Relaxed structures from a DFT study of CH2NCH adsorbed on Hf/N-terminated HfN(100)

They can include metastable forms and reference structures, such as a clean host or a free molecule. Learned potentials proposed many of the starting structures, and made any amorphous part.

A slab (C2H3Hf40N41), relaxed in rev-vdW-DF2 with the first 40 atoms held:
86
Lattice="10.1277 0 0 0 10.1277 0 0 0 22.5" pbc="T T F"
N 0.01 0 6
Hf 5.074 0 6
N 3.048 1.013 6
Hf 8.112 1.013 6
Hf 1.023 2.026 6
N 6.087 2.026 6
Hf 4.061 3.038 6
N 9.125 3.038 6
N 2.035 4.051 6
Hf 7.099 4.051 6
Hf 0.01 5.064 6
N 5.074 5.064 6
Hf 3.048 6.077 6
N 8.112 6.077 6
N 1.023 7.089 6
Hf 6.087 7.089 6
N 4.061 8.102 6
Hf 9.125 8.102 6
Hf 2.035 9.115 6
N 7.099 9.115 6
Hf 0.01 0 8.265
N 5.074 0 8.265
Hf 3.048 1.013 8.265
N 8.112 1.013 8.265
N 1.023 2.026 8.265
Hf 6.087 2.026 8.265
N 4.061 3.038 8.265
Hf 9.125 3.038 8.265
Hf 2.035 4.051 8.265
N 7.099 4.051 8.265
N 0.01 5.064 8.265
Hf 5.074 5.064 8.265
N 3.048 6.077 8.265
Hf 8.112 6.077 8.265
Hf 1.023 7.089 8.265
N 6.087 7.089 8.265
Hf 4.061 8.102 8.265
N 9.125 8.102 8.265
N 2.035 9.115 8.265
Hf 7.099 9.115 8.265
Hf 5.057 0.006 10.53
Hf 8.131 1.028 10.528
Hf 1.017 2.017 10.497
Hf 4.059 3.021 10.53
Hf 7.113 4.042 10.536
Hf 10.119 5.04 10.53
Hf 3.054 6.084 10.52
Hf 6.087 7.082 10.533
Hf 9.131 8.113 10.527
Hf 2.034 9.142 10.525
N 0.01 0.005 10.583
N 3.046 1.016 10.595
N 6.09 2.019 10.573
N 9.129 3.033 10.587
N 2.035 4.053 10.558
N 5.075 5.054 10.557
N 8.113 6.076 10.56
N 1.024 7.091 10.568
N 4.057 8.11 10.558
N 7.1 9.122 10.567
N 1.089 2.081 12.595
Hf 6.076 2.02 12.724
Hf 2.045 4.065 12.701
Hf 5.077 5.066 12.706
Hf 8.112 6.074 12.718
Hf 1.02 7.088 12.708
Hf 4.071 8.094 12.709
Hf 7.102 9.106 12.711
Hf 0.002 0.003 12.85
N 8.09 0.995 12.8
N 0.015 5.062 12.847
N 3.048 6.08 12.847
N 2.033 9.094 12.793
Hf 3.002 1.008 12.92
N 4.052 3.039 12.854
Hf 9.122 3.006 12.93
N 7.104 4.041 12.865
N 6.088 7.086 12.861
N 9.127 8.1 12.86
N 5.06 10.125 12.859
N 0.48 1.055 14.814
C 9.984 2.213 14.956
C 1.873 0.9 15.159
H 2.091 10.011 15.53
H 0.377 2.888 15.687
H 2.198 1.662 15.894

A slab (C2H3Hf40N41), relaxed in rev-vdW-DF2 with the first 40 atoms held:
86
Lattice="10.1277 0 0 0 10.1277 0 0 0 22.5" pbc="T T F"
N 0.01 0 6
Hf 5.074 0 6
N 3.048 1.013 6
Hf 8.112 1.013 6
Hf 1.023 2.026 6
N 6.087 2.026 6
Hf 4.061 3.038 6
N 9.125 3.038 6
N 2.035 4.051 6
Hf 7.099 4.051 6
Hf 0.01 5.064 6
N 5.074 5.064 6
Hf 3.048 6.077 6
N 8.112 6.077 6
N 1.023 7.089 6
Hf 6.087 7.089 6
N 4.061 8.102 6
Hf 9.125 8.102 6
Hf 2.035 9.115 6
N 7.099 9.115 6
Hf 0.01 0 8.265
N 5.074 0 8.265
Hf 3.048 1.013 8.265
N 8.112 1.013 8.265
N 1.023 2.026 8.265
Hf 6.087 2.026 8.265
N 4.061 3.038 8.265
Hf 9.125 3.038 8.265
Hf 2.035 4.051 8.265
N 7.099 4.051 8.265
N 0.01 5.064 8.265
Hf 5.074 5.064 8.265
N 3.048 6.077 8.265
Hf 8.112 6.077 8.265
Hf 1.023 7.089 8.265
N 6.087 7.089 8.265
Hf 4.061 8.102 8.265
N 9.125 8.102 8.265
N 2.035 9.115 8.265
Hf 7.099 9.115 8.265
Hf 8.123 1.002 10.49
Hf 0.989 2.018 10.527
Hf 4.052 3.047 10.525
Hf 7.114 4.046 10.521
Hf 0.004 5.047 10.523
Hf 3.055 6.083 10.537
Hf 6.093 7.108 10.536
Hf 9.118 8.126 10.523
Hf 2.027 9.124 10.527
Hf 5.094 10.114 10.532
N 0.011 0.001 10.616
N 3.046 1.018 10.571
N 6.085 2.025 10.566
N 9.117 3.035 10.581
N 2.024 4.045 10.557
N 5.086 5.068 10.553
N 8.116 6.081 10.57
N 1.014 7.09 10.569
N 4.061 8.109 10.563
N 7.106 9.119 10.608
N 8.06 1.061 12.608
Hf 3.045 1.019 12.712
Hf 6.077 2.042 12.71
Hf 2.04 4.062 12.706
Hf 5.06 5.064 12.701
Hf 8.106 6.072 12.714
Hf 1.035 7.091 12.708
N 9.136 8.03 12.731
Hf 4.074 8.101 12.72
N 1.04 2.041 12.798
N 7.094 4.059 12.829
N 0.006 5.052 12.844
N 5.082 0.009 12.855
N 4.055 3.039 12.852
Hf 9.115 2.989 12.892
N 3.051 6.084 12.866
N 6.098 7.102 12.852
N 2.032 9.122 12.862
Hf 7.152 9.175 12.938
Hf 10.118 10.117 12.918
C 8.557 9.737 14.78
N 9.309 0.692 15.045
H 9.173 8.838 15.03
C 8.823 2.026 15.072
H 7.768 2.084 15.413
H 9.455 2.637 15.742

A slab (C2H3Hf40N41), relaxed in rev-vdW-DF2 with the first 40 atoms held:
86
Lattice="10.1277 0 0 0 10.1277 0 0 0 22.5" pbc="T T F"
N 0.01 0 6
Hf 5.074 0 6
N 3.048 1.013 6
Hf 8.112 1.013 6
Hf 1.023 2.026 6
N 6.087 2.026 6
Hf 4.061 3.038 6
N 9.125 3.038 6
N 2.035 4.051 6
Hf 7.099 4.051 6
Hf 0.01 5.064 6
N 5.074 5.064 6
Hf 3.048 6.077 6
N 8.112 6.077 6
N 1.023 7.089 6
Hf 6.087 7.089 6
N 4.061 8.102 6
Hf 9.125 8.102 6
Hf 2.035 9.115 6
N 7.099 9.115 6
Hf 0.01 0 8.265
N 5.074 0 8.265
Hf 3.048 1.013 8.265
N 8.112 1.013 8.265
N 1.023 2.026 8.265
Hf 6.087 2.026 8.265
N 4.061 3.038 8.265
Hf 9.125 3.038 8.265
Hf 2.035 4.051 8.265
N 7.099 4.051 8.265
N 0.01 5.064 8.265
Hf 5.074 5.064 8.265
N 3.048 6.077 8.265
Hf 8.112 6.077 8.265
Hf 1.023 7.089 8.265
N 6.087 7.089 8.265
Hf 4.061 8.102 8.265
N 9.125 8.102 8.265
N 2.035 9.115 8.265
Hf 7.099 9.115 8.265
Hf 5.074 0.004 10.529
Hf 8.107 1 10.526
Hf 1.032 2.046 10.525
N 6.079 2.028 10.543
Hf 4.045 3.052 10.526
Hf 7.101 4.043 10.525
Hf 0.044 5.084 10.521
Hf 3.011 6.073 10.519
Hf 6.083 7.093 10.524
Hf 9.149 8.084 10.531
Hf 2.017 9.088 10.515
N 0.013 0.004 10.568
N 3.044 1.006 10.569
N 9.131 3.043 10.562
N 2.035 4.054 10.586
N 5.064 5.07 10.567
N 8.117 6.069 10.565
N 1.022 7.092 10.623
N 4.053 8.097 10.575
N 7.105 9.105 10.559
Hf 0.004 -0.001 12.711
Hf 3.056 1.017 12.709
Hf 6.087 2.021 12.701
Hf 9.108 3.026 12.701
N 10.084 5.027 12.724
Hf 5.084 5.058 12.709
N 3.087 6.063 12.727
Hf 8.101 6.068 12.706
Hf 4.056 8.107 12.721
Hf 7.089 9.117 12.71
N 1.017 2.027 12.839
N 4.06 3.044 12.847
N 9.129 8.093 12.846
N 2.044 9.158 12.753
N 8.111 1.003 12.857
Hf 2.043 4.052 12.897
N 7.102 4.05 12.851
N 6.082 7.088 12.853
N 5.065 10.126 12.861
Hf 1.048 7.098 13.124
N 1.34 5.995 14.927
C 1.658 4.648 15.228
C 1.846 7.163 15.195
H 0.741 4.058 15.402
H 2.557 7.288 16.038
H 2.351 4.535 16.08

A slab (C2H3Hf40N41), relaxed in rev-vdW-DF2 with the first 40 atoms held:
86
Lattice="10.1277 0 0 0 10.1277 0 0 0 22.5" pbc="T T F"
N 0.01 0 6
Hf 5.074 0 6
N 3.048 1.013 6
Hf 8.112 1.013 6
Hf 1.023 2.026 6
N 6.087 2.026 6
Hf 4.061 3.038 6
N 9.125 3.038 6
N 2.035 4.051 6
Hf 7.099 4.051 6
Hf 0.01 5.064 6
N 5.074 5.064 6
Hf 3.048 6.077 6
N 8.112 6.077 6
N 1.023 7.089 6
Hf 6.087 7.089 6
N 4.061 8.102 6
Hf 9.125 8.102 6
Hf 2.035 9.115 6
N 7.099 9.115 6
Hf 0.01 0 8.265
N 5.074 0 8.265
Hf 3.048 1.013 8.265
N 8.112 1.013 8.265
N 1.023 2.026 8.265
Hf 6.087 2.026 8.265
N 4.061 3.038 8.265
Hf 9.125 3.038 8.265
Hf 2.035 4.051 8.265
N 7.099 4.051 8.265
N 0.01 5.064 8.265
Hf 5.074 5.064 8.265
N 3.048 6.077 8.265
Hf 8.112 6.077 8.265
Hf 1.023 7.089 8.265
N 6.087 7.089 8.265
Hf 4.061 8.102 8.265
N 9.125 8.102 8.265
N 2.035 9.115 8.265
Hf 7.099 9.115 8.265
Hf 8.12 1.015 10.525
Hf 1.036 2.02 10.526
Hf 4.079 3.063 10.531
Hf 7.079 4.085 10.521
Hf 10.117 5.074 10.525
Hf 3.075 6.058 10.515
Hf 6.09 7.052 10.519
Hf 9.111 8.086 10.526
Hf 2.031 9.115 10.529
N 0.007 10.12 10.543
Hf 5.07 10.124 10.524
N 3.059 1.018 10.559
N 6.094 2.03 10.565
N 9.12 3.044 10.562
N 2.032 4.054 10.567
N 5.071 5.063 10.623
N 8.109 6.076 10.586
N 1.029 7.085 10.569
N 4.066 8.095 10.575
N 7.093 9.105 10.567
Hf 0.014 0 12.701
Hf 3.046 1.002 12.71
Hf 6.095 2.014 12.706
Hf 9.137 3.021 12.701
Hf 2.036 4.045 12.711
N 7.136 3.997 12.724
Hf 1.018 7.097 12.709
N 6.1 7.128 12.727
Hf 4.057 8.097 12.721
Hf 7.106 9.125 12.71
N 4.07 3.043 12.846
N 0.009 5.058 12.839
N 3.006 6.085 12.753
N 9.119 8.101 12.847
N 8.113 1.015 12.851
N 1.033 2.024 12.857
Hf 8.111 6.084 12.896
N 2.038 9.106 12.861
N 5.076 10.123 12.853
Hf 5.066 5.089 13.124
N 6.17 5.381 14.927
C 7.516 5.698 15.228
C 5 5.885 15.196
H 8.107 4.779 15.396
H 4.874 6.594 16.04
H 7.631 6.388 16.082

A slab (C2H3Hf40N41), relaxed in rev-vdW-DF2 with the first 40 atoms held:
86
Lattice="10.1277 0 0 0 10.1277 0 0 0 22.5" pbc="T T F"
N 0.01 0 6
Hf 5.074 0 6
N 3.048 1.013 6
Hf 8.112 1.013 6
Hf 1.023 2.026 6
N 6.087 2.026 6
Hf 4.061 3.038 6
N 9.125 3.038 6
N 2.035 4.051 6
Hf 7.099 4.051 6
Hf 0.01 5.064 6
N 5.074 5.064 6
Hf 3.048 6.077 6
N 8.112 6.077 6
N 1.023 7.089 6
Hf 6.087 7.089 6
N 4.061 8.102 6
Hf 9.125 8.102 6
Hf 2.035 9.115 6
N 7.099 9.115 6
Hf 0.01 0 8.265
N 5.074 0 8.265
Hf 3.048 1.013 8.265
N 8.112 1.013 8.265
N 1.023 2.026 8.265
Hf 6.087 2.026 8.265
N 4.061 3.038 8.265
Hf 9.125 3.038 8.265
Hf 2.035 4.051 8.265
N 7.099 4.051 8.265
N 0.01 5.064 8.265
Hf 5.074 5.064 8.265
N 3.048 6.077 8.265
Hf 8.112 6.077 8.265
Hf 1.023 7.089 8.265
N 6.087 7.089 8.265
Hf 4.061 8.102 8.265
N 9.125 8.102 8.265
N 2.035 9.115 8.265
Hf 7.099 9.115 8.265
Hf 8.114 1.018 10.526
Hf 1.026 2.028 10.531
Hf 4.074 3.06 10.531
Hf 7.085 4.085 10.527
Hf 10.118 5.075 10.53
Hf 3.071 6.062 10.527
Hf 6.097 7.052 10.519
Hf 9.116 8.084 10.526
Hf 2.034 9.113 10.53
Hf 5.072 10.124 10.528
N 3.052 1.017 10.554
N 6.091 2.033 10.564
N 9.117 3.046 10.56
N 2.032 4.055 10.564
N 5.076 5.065 10.571
N 8.109 6.077 10.582
N 1.03 7.085 10.567
N 4.07 8.094 10.57
N 7.097 9.107 10.563
N 0.007 10.123 10.553
Hf 0.013 0.004 12.705
Hf 3.048 1.006 12.708
Hf 6.087 2.014 12.714
Hf 9.127 3.034 12.708
Hf 2.034 4.043 12.712
Hf 1.028 7.096 12.713
N 6.098 7.115 12.735
Hf 4.066 8.102 12.719
Hf 7.102 9.124 12.711
N 4.063 3.034 12.845
N 7.096 4.035 12.782
N 0.01 5.063 12.846
N 3.042 6.076 12.817
N 9.126 8.108 12.835
N 8.115 1.017 12.851
N 1.028 2.027 12.857
Hf 8.114 6.095 12.93
N 2.036 9.11 12.856
N 5.076 10.121 12.853
Hf 5.078 5.055 12.958
C 5.261 5.681 15.153
C 7.646 5.935 15.231
H 7.872 4.845 15.277
H 4.342 5.934 15.731
N 6.322 6.182 15.706
H 8.376 6.441 15.885
